Relaxed surfaces of BiLaTeO2 (Cmcm)

Miller indices refer to the conventional cell with roughly a = 5.8 Å, b = 13.0 Å, c = 5.7 Å. A slab's termination, or an adsorbate's site, needn't be the most stable one. Unless it was free, the lattice is the bulk crystal's, which may come from another functional.

A (010) slab (4 Bi, 4 La, 8 O and 4 Te atoms), relaxed in r2SCAN:
20
Lattice="5.7483 0 0 0 5.7501 0 0 0 28.4743" pbc="T T F"
Te 0 1.438 8.05
La 0 4.313 9.762
Bi 2.874 1.438 9.877
O 1.507 2.922 11.014
O 4.241 2.922 11.014
O 1.507 5.703 11.014
O 4.241 5.703 11.014
La 0 1.438 12.233
Bi 2.874 4.313 12.216
Te 0 4.313 14.222
Te 2.874 1.438 14.253
La 2.874 4.313 16.242
Bi 0 1.438 16.258
O 1.367 0.047 17.46
O 4.381 0.047 17.46
O 1.367 2.828 17.46
O 4.381 2.828 17.46
Bi 0 4.313 18.598
La 2.874 1.438 18.712
Te 2.874 4.313 20.424

A (110) slab (6 Bi, 6 La, 12 O and 6 Te atoms), relaxed in r2SCAN:
30
Lattice="5.7501 0 0 0 7.0738 0 0 0 30.4793" pbc="T T F"
Bi 1.438 5.991 8.303
Te 4.313 4.016 8.642
O 0.086 0.477 8.758
O 2.789 0.477 8.758
La 1.438 2.251 9.437
La 4.313 0.005 10.413
Te 1.438 5.293 11.19
O 0.013 1.791 11.346
O 2.862 1.791 11.346
Bi 4.313 3.366 12.02
Bi 1.438 1.357 13.094
O 0.019 2.934 13.87
O 2.856 2.934 13.87
Te 4.313 6.396 13.917
La 1.438 4.674 14.799
La 4.313 2.333 15.68
Te 1.438 0.611 16.562
O 2.894 4.073 16.609
O 5.731 4.073 16.609
Bi 4.313 5.65 17.386
Bi 1.438 3.641 18.459
O 2.888 5.216 19.134
O 5.737 5.216 19.134
Te 4.313 1.714 19.289
La 1.438 7.002 20.066
La 4.313 4.755 21.042
O 2.961 6.53 21.721
O 5.664 6.53 21.721
Te 1.438 2.991 21.837
Bi 4.313 1.015 22.176

A (131) slab (8 Bi, 8 La, 16 O and 8 Te atoms), relaxed in r2SCAN:
40
Lattice="8.1306 0 0 2.0345 8.8861 0 0 0 26.0358" pbc="T T F"
O 3.157 8.021 7.856
O 7.048 8.101 7.972
Te 5.07 3.131 8.546
La 3.035 5.874 8.531
La 2.925 0.129 8.637
Te 1.027 3.209 8.672
Bi 7.043 5.768 8.67
Bi 8.852 8.881 8.788
O 5.101 6.696 9.427
O 9.086 6.792 9.384
O 7.082 5.443 10.826
O 3.061 5.432 10.903
Te 5.146 0.276 11.429
La 7.13 3.075 11.408
Bi 2.967 3.217 11.383
Te 1.044 0.235 11.465
Bi 5.043 6.202 11.646
La 9.146 6.329 11.767
O 1.035 4.02 12.311
O 5.067 4.066 12.262
O 3.029 2.593 13.725
O 7.127 2.547 13.774
La 3.048 0.284 14.268
Bi 7.152 0.411 14.39
La 5.065 3.538 14.628
Te 7.048 6.337 14.607
Te 3.02 6.378 14.571
Bi 1.097 3.397 14.653
O 1.003 1.181 15.133
O 5.112 1.17 15.21
O 9.128 8.804 16.609
O 5.143 8.707 16.652
Bi 5.377 6.618 17.248
Bi 5.151 0.845 17.366
Te 3.037 3.404 17.364
La 9.269 6.484 17.399
La 1.029 0.739 17.505
Te 7.124 3.482 17.489
O 7.181 7.398 18.064
O 2.941 7.479 18.18

A (130) slab (6 Bi, 6 La, 12 O and 6 Te atoms), relaxed in r2SCAN:
30
Lattice="5.7501 0 0 0 10.7761 0 0 0 27.6333" pbc="T T F"
Te 4.313 9.084 8.015
La 1.438 7.658 9.222
O 0.1 5.762 9.539
O 2.775 5.762 9.539
Bi 1.438 4.161 9.939
Bi 4.313 9.812 10.864
Te 4.313 2.579 11.135
La 4.313 6.175 11.152
O 0.05 8.186 11.167
O 2.825 8.186 11.167
Te 1.438 4.976 12.815
O 0.068 10.35 12.919
O 2.807 10.35 12.919
La 1.438 1.526 12.953
Bi 1.438 8.639 12.976
O 2.943 1.871 14.715
O 5.682 1.871 14.715
Bi 4.313 3.583 14.657
La 4.313 10.695 14.68
Te 4.313 7.245 14.818
O 2.925 4.036 16.466
O 5.7 4.036 16.466
La 1.438 6.047 16.481
Te 1.438 9.642 16.499
Bi 1.438 2.41 16.769
Bi 4.313 8.06 17.694
O 2.975 6.459 18.094
O 5.65 6.459 18.094
La 4.313 4.563 18.412
Te 1.438 3.137 19.618
